Relaxed surfaces of Zr2Sc2Si2GeSe (Cmcm)

Miller indices refer to the conventional cell with roughly a = 3.8 Å, b = 41.1 Å, c = 3.8 Å. A slab's termination, or an adsorbate's site, needn't be the most stable one. Unless it was free, the lattice is the bulk crystal's, which may come from another functional.

A (010) slab (2 Ge, 4 Sc, 2 Se, 4 Si and 4 Zr atoms), relaxed in r2SCAN:
16
Lattice="3.7816 0 0 0 3.8226 0 0 0 33.1402" pbc="T T F"
Se 0.945 0 7.415
Sc 2.836 1.911 8.028
Sc 0.945 0 10.189
Ge 2.836 1.911 10.712
Si 0.945 1.911 12.422
Zr 2.836 0 13.034
Zr 0.945 1.911 15.147
Si 2.836 0 15.784
Si 0.945 0 17.356
Zr 2.836 1.911 17.994
Zr 0.945 0 20.106
Si 2.836 1.911 20.718
Ge 0.945 1.911 22.428
Sc 2.836 0 22.952
Sc 0.945 1.911 25.113
Se 2.836 0 25.725

A (131) slab (8 Ge, 16 Sc, 8 Se, 16 Si and 16 Zr atoms), relaxed in r2SCAN:
64
Lattice="5.3771 0 0 1.3007 20.9967 0 0 0 24.6138" pbc="T T F"
Ge 3.447 5.351 7.45
Sc 0.72 5.812 7.708
Si 4.794 0.17 7.813
Se 0.686 8.475 7.926
Zr 2.052 0.734 8.124
Si 2.074 16.087 8.097
Sc 3.373 8.058 8.225
Si 2.071 3.406 8.268
Se 3.388 11.006 8.334
Zr 4.76 2.84 8.508
Zr 4.691 16.624 8.461
Si 4.705 19.337 8.661
Sc 6.073 11.265 8.756
Zr 2.014 18.745 8.823
Ge 6.05 14.141 8.884
Sc 3.345 13.648 9.036
Ge 0.727 4.842 10.233
Sc 3.405 5.317 10.248
Si 3.401 20.593 10.534
Zr 4.774 0.228 10.611
Sc 0.727 7.561 10.654
Se 3.42 7.977 10.835
Si 4.736 15.489 10.856
Zr 2.03 16.094 10.922
Zr 2.077 2.328 11.02
Si 4.767 2.897 11.191
Se 0.736 10.407 11.218
Sc 3.425 10.862 11.165
Zr 4.743 18.176 11.342
Si 2.056 18.786 11.515
Sc 6.101 13.098 11.625
Ge 3.402 13.538 11.767
Ge 3.45 4.361 12.847
Sc 0.751 4.801 12.989
Si 6.096 20.11 13.099
Zr 3.41 20.72 13.272
Sc 3.427 7.036 13.449
Se 0.739 7.492 13.395
Si 2.085 15.002 13.423
Zr 4.775 15.571 13.594
Zr 4.822 1.805 13.691
Si 2.116 2.41 13.757
Se 3.432 9.922 13.779
Sc 0.748 10.338 13.96
Zr 2.078 17.67 14.002
Si 4.752 18.302 14.08
Sc 3.447 12.582 14.366
Ge 6.125 13.057 14.38
Sc 3.507 4.251 15.577
Ge 0.802 3.758 15.729
Zr 6.139 20.15 15.791
Sc 0.779 6.634 15.858
Si 3.448 19.559 15.953
Zr 2.092 15.059 16.106
Zr 2.161 1.274 16.152
Se 3.464 6.892 16.28
Si 4.781 14.493 16.346
Sc 3.479 9.841 16.388
Si 4.778 1.812 16.517
Zr 4.8 17.165 16.489
Se 0.789 9.424 16.688
Si 2.058 17.729 16.801
Sc 0.755 12.086 16.906
Ge 3.405 12.548 17.164

A (111) slab (8 Ge, 16 Sc, 8 Se, 16 Si and 16 Zr atoms), relaxed in r2SCAN:
64
Lattice="5.3771 0 0 -1.3588 20.6497 0 0 0 24.9293" pbc="T T F"
Si -0.586 16.226 7.452
Zr 2.038 16.822 7.749
Si 2.087 19.519 7.695
Zr -0.655 18.882 7.865
Ge 0.775 5.52 8.05
Sc 3.425 6.017 8.248
Se 3.399 8.692 8.159
Se 0.728 11.249 8.287
Sc 0.708 8.318 8.505
Ge 3.392 14.408 8.48
Sc 3.413 11.556 8.678
Sc 0.689 13.945 8.685
Si 2.078 0.436 8.96
Si 4.774 3.677 9.078
Zr 4.76 0.942 9.247
Zr 2.082 3.184 9.39
Si 2.079 16.015 10.28
Zr -0.624 16.62 10.267
Zr 2.079 18.742 10.404
Si -0.59 19.38 10.474
Sc 0.732 5.846 10.833
Ge 3.435 5.375 10.871
Sc 3.438 8.125 10.971
Se 0.754 8.56 11.105
Sc 0.772 11.464 11.121
Se 3.458 11.016 11.225
Sc 3.447 13.733 11.324
Ge 0.748 14.19 11.402
Si 4.792 0.231 11.842
Zr 2.109 0.861 11.836
Zr 4.786 2.986 11.942
Si 2.1 3.577 12.044
Si -0.568 15.848 12.885
Zr 2.124 16.439 12.987
Zr -0.576 18.564 13.093
Si 2.118 19.194 13.088
Ge 0.785 5.235 13.527
Sc 3.463 5.691 13.605
Se 3.452 8.408 13.704
Sc 0.761 7.96 13.808
Se 0.779 10.865 13.824
Sc 3.472 11.3 13.958
Sc 0.801 13.579 14.096
Ge 3.475 14.049 14.059
Si 2.123 0.045 14.456
Zr 4.831 0.682 14.525
Si 4.831 3.41 14.65
Zr 2.157 2.804 14.663
Zr -0.549 16.24 15.54
Zr 2.15 18.483 15.683
Si 2.136 15.747 15.851
Si -0.545 18.989 15.969
Sc 0.844 5.48 16.244
Sc 3.497 7.869 16.252
Ge 3.518 5.016 16.45
Sc 0.825 11.107 16.425
Se 0.805 8.176 16.643
Sc 3.485 13.407 16.682
Se 3.511 10.733 16.77
Ge 0.758 13.905 16.879
Zr 2.188 0.543 17.064
Zr 4.872 2.603 17.181
Si 3.464 20.556 17.234
Si 2.119 3.199 17.477

A (151) slab (10 Ge, 20 Sc, 10 Se, 20 Si and 20 Zr atoms), relaxed in r2SCAN:
80
Lattice="5.3771 0 0 -1.4168 21.6742 0 0 0 27.0147" pbc="T T F"
Se 3.386 10.637 7.216
Si 2.073 15.629 7.646
Sc 0.697 11.001 7.7
Si 0.714 20.638 8.019
Zr -0.691 16.105 8.083
Ge 0.675 13.642 8.208
Ge 0.783 4.068 8.263
Sc 3.34 13.105 8.26
Zr 3.349 21.149 8.388
Sc 3.431 4.508 8.575
Si -0.676 18.736 8.646
Zr 2.008 18.129 8.718
Si 4.783 2.081 8.876
Zr 2.098 1.498 9.037
Se 3.397 7.089 9.116
Sc 0.708 6.614 9.346
Se 0.718 9.483 9.853
Sc 3.406 9.986 9.94
Si -0.635 14.645 10.293
Zr 2.04 15.238 10.465
Si 3.405 19.734 10.635
Sc 0.723 12.136 10.746
Zr 0.701 20.344 10.811
Ge 3.398 12.574 10.931
Ge 3.447 3.281 10.977
Sc 0.747 3.732 11.053
Zr -0.639 17.241 11.145
Si 2.053 17.827 11.388
Zr 4.8 0.699 11.477
Si 2.113 1.246 11.711
Sc 3.45 5.925 11.74
Se 0.762 6.286 11.944
Se 3.457 8.683 12.481
Sc 0.771 9.082 12.594
Si 2.076 13.758 12.788
Zr -0.613 14.345 12.988
Si 0.717 18.896 13.143
Sc 3.439 11.242 13.324
Zr 3.404 19.503 13.35
Ge 0.779 2.487 13.529
Ge 0.754 11.685 13.486
Sc 3.471 2.929 13.691
Zr 2.089 16.342 13.664
Si -0.601 16.95 13.872
Zr 0.73 21.501 14.027
Si 4.834 0.414 14.226
Sc 0.762 5.089 14.421
Se 3.453 5.489 14.533
Se 0.771 7.885 15.07
Sc 3.46 8.246 15.275
Si -0.58 12.926 15.304
Zr 2.11 13.473 15.537
Si 3.44 18.019 15.627
Zr 0.755 18.605 15.869
Sc 0.786 10.44 15.962
Ge 3.463 10.89 16.037
Ge 3.512 1.597 16.084
Zr -0.585 15.502 16.204
Sc 0.81 2.036 16.268
Si 2.088 16.112 16.38
Zr 3.453 20.608 16.55
Si 0.751 21.2 16.722
Sc 3.504 4.186 17.074
Se 0.815 4.689 17.162
Sc 0.824 7.558 17.669
Se 3.513 7.083 17.899
Zr -0.565 12.674 17.977
Si 2.127 12.091 18.139
Zr 3.486 17.716 18.296
Sc 3.479 9.664 18.44
Si 0.792 17.109 18.368
Zr 2.144 14.697 18.627
Ge 0.858 0.529 18.807
Sc 3.57 1.066 18.755
Ge 0.75 10.103 18.752
Zr 0.807 19.741 18.932
Si -0.598 15.208 18.996
Sc 0.836 3.17 19.314
Si 3.42 20.217 19.369
Se 3.524 3.535 19.799

A (111) slab (8 Ge, 16 Sc, 8 Se, 16 Si and 16 Zr atoms), relaxed in r2SCAN:
64
Lattice="5.3771 0 0 -1.3588 20.6497 0 0 0 25.5702" pbc="T T F"
Se 3.347 11.672 7.202
Sc 0.652 12.167 7.594
Ge 0.737 14.848 7.554
Sc 3.373 14.282 7.681
Si 4.771 0.67 8.124
Si 2.101 3.949 8.346
Zr 2.029 1.27 8.387
Zr 4.722 3.321 8.556
Si -0.639 16.424 8.866
Zr 2.045 16.855 9.243
Si 2.045 19.609 9.18
Zr -0.65 19.078 9.39
Ge 0.703 5.568 9.66
Sc 3.373 6.004 9.908
Se 3.41 8.674 9.893
Sc 3.398 11.676 10.001
Se 0.71 11.199 10.06
Sc 0.718 8.323 10.255
Sc 0.698 13.986 10.253
Ge 3.393 14.439 10.362
Si 2.103 0.416 10.905
Zr 4.772 1.048 10.922
Zr 2.068 3.163 11.082
Si 4.77 3.757 11.18
Si 2.067 16.041 11.793
Zr -0.623 16.639 11.778
Zr 2.076 18.763 11.96
Si -0.614 19.381 12.056
Ge 3.442 5.409 12.562
Sc 0.766 5.865 12.555
Sc 3.459 8.152 12.686
Se 3.424 11.033 12.709
Se 0.768 8.566 12.861
Sc 0.734 11.447 12.884
Sc 3.427 13.735 13.015
Ge 0.751 14.191 13.008
Si 4.806 0.219 13.514
Zr 2.117 0.837 13.61
Zr 4.815 2.961 13.792
Si 2.125 3.558 13.777
Si -0.578 15.843 14.39
Zr 2.124 16.437 14.488
Zr -0.58 18.552 14.649
Si 2.09 19.184 14.665
Ge 0.799 5.16 15.208
Sc 3.495 5.613 15.318
Sc 3.474 11.276 15.316
Se 3.483 8.401 15.511
Sc 0.795 7.924 15.569
Se 0.783 10.926 15.677
Sc 0.82 13.595 15.662
Ge 3.49 14.032 15.91
Zr 4.843 0.522 16.181
Zr 2.147 2.744 16.327
Si 0.788 20.64 16.39
Si 4.832 3.176 16.705
Zr -0.529 16.278 17.014
Si 2.091 15.651 17.225
Zr 2.163 18.33 17.183
Si -0.578 18.93 17.447
Sc 0.82 5.318 17.889
Ge 3.456 4.752 18.016
Sc 3.54 7.433 17.977
Se 0.845 7.928 18.369

A (171) slab (10 Ge, 20 Sc, 10 Se, 20 Si and 20 Zr atoms), relaxed in r2SCAN with the first 34 atoms held:
80
Lattice="5.3771 0 0 1.2427 22.6525 0 0 0 28.6487" pbc="T T F"
Zr 4.741 16.05 11.898
Zr 6.071 19.205 11.86
Si 2.053 16.633 12.164
Se 3.44 7.423 12.391
Ge 0.781 1.161 12.487
Sc 0.752 7.835 12.579
Sc 3.47 1.591 12.684
Zr 3.382 21.126 12.738
Si 6.071 21.679 12.99
Si 2.082 12.459 13.213
Sc 3.44 9.894 13.52
Zr 4.77 13.012 13.465
Sc 0.781 3.651 13.624
Ge 0.752 10.324 13.716
Se 3.47 4.063 13.812
Si 6.1 17.505 14.04
Zr 2.082 14.934 14.343
Zr 3.411 18.088 14.306
Si 4.77 15.516 14.609
Se 0.781 6.306 14.836
Ge 3.499 0.045 14.933
Sc 3.47 6.718 15.025
Sc 0.81 0.475 15.129
Zr 6.1 20.01 15.183
Si 3.411 20.562 15.436
Si 4.799 11.343 15.659
Zr 2.111 11.895 15.911
Sc 0.781 8.778 15.965
Sc 3.499 2.534 16.07
Ge 3.47 9.208 16.161
Se 0.81 2.946 16.258
Si 3.44 16.388 16.485
Zr 4.799 13.817 16.789
Zr 6.129 16.971 16.751
Se 3.379 9.851 7.412
Sc 0.689 10.176 7.918
Si 2.068 14.817 8.264
Sc 3.335 12.242 8.649
Ge 6.046 12.781 8.642
Zr 4.68 15.249 8.743
Si 6.088 19.799 9.121
Zr 2 17.216 9.55
Si 4.694 17.828 9.551
Zr 3.346 20.271 9.553
Ge 3.497 2.248 9.941
Se 0.716 8.533 9.917
Sc 3.403 9.123 10.097
Si 2.115 0.181 10.307
Sc 0.77 2.651 10.276
Zr 6.049 22.232 10.378
Si 4.741 13.584 10.806
Sc 0.717 11.064 11.044
Zr 2.037 14.155 11.032
Se 0.737 5.129 11.201
Sc 3.424 4.677 11.303
Ge 3.394 11.504 11.279
Si 3.404 18.603 11.627
Si 2.089 14.419 17.022
Sc 0.827 5.692 17.346
Se 3.513 5.24 17.447
Ge 2.099 21.517 17.37
Zr 3.456 18.866 17.617
Sc 4.776 21.958 17.605
Si 6.129 19.437 17.843
Si 2.135 10.188 18.341
Zr 4.822 10.789 18.271
Sc 3.481 7.718 18.373
Sc 0.848 1.246 18.552
Se 3.535 1.836 18.731
Ge 0.754 8.121 18.707
Zr 2.147 12.751 19.096
Si 6.177 15.194 19.098
Zr 3.493 15.806 19.099
Si 4.783 13.223 19.527
Zr 6.19 17.773 19.906
Ge 4.825 20.241 20.007
Sc 2.158 20.779 19.999
Si 3.425 18.205 20.385
Sc 3.562 0.193 20.73
Se 0.871 0.518 21.237

A (001) slab (6 Ge, 12 Sc, 6 Se, 12 Si and 12 Zr atoms), relaxed in r2SCAN:
48
Lattice="3.8226 0 0 1.9113 20.6059 0 0 0 24.4539" pbc="T T F"
Se 3.822 11.566 7.285
Ge 3.822 5.595 7.355
Sc 3.823 14.304 7.433
Si 1.911 16.322 7.44
Si 1.911 0.606 7.482
Zr 1.911 3.518 7.67
Sc 3.823 8.834 7.711
Zr 1.911 19.176 7.7
Sc 1.911 11.884 9.216
Sc 1.911 6.314 9.259
Ge 1.911 14.68 9.338
Zr 3.822 1.401 9.384
Si 3.822 4.141 9.388
Se 1.911 9.037 9.443
Zr 3.823 17.03 9.388
Si 3.823 19.787 9.442
Se 3.823 11.555 11.198
Si 1.911 0.789 11.287
Zr 1.911 3.559 11.262
Ge 3.822 5.896 11.264
Sc 3.823 8.69 11.31
Sc 3.823 14.234 11.273
Si 1.911 16.422 11.296
Zr 1.911 19.166 11.298
Sc 1.911 11.916 13.144
Zr 3.823 1.44 13.156
Si 3.822 4.184 13.158
Sc 1.911 6.372 13.181
Ge 1.912 14.71 13.19
Zr 3.823 17.047 13.192
Si 3.823 19.817 13.167
Se 1.911 9.051 13.256
Si 1.911 0.818 15.012
Se 3.822 11.569 15.011
Zr 1.911 3.575 15.066
Ge 3.823 5.926 15.116
Si 1.912 16.465 15.066
Zr 1.911 19.205 15.07
Sc 3.823 8.722 15.238
Sc 3.823 14.292 15.195
Sc 1.911 11.772 16.743
Zr 3.823 1.43 16.754
Zr 3.823 17.088 16.784
Si 3.823 4.284 17.014
Sc 1.911 6.301 17.021
Si 3.823 20 16.972
Ge 1.912 15.01 17.099
Se 1.912 9.04 17.168
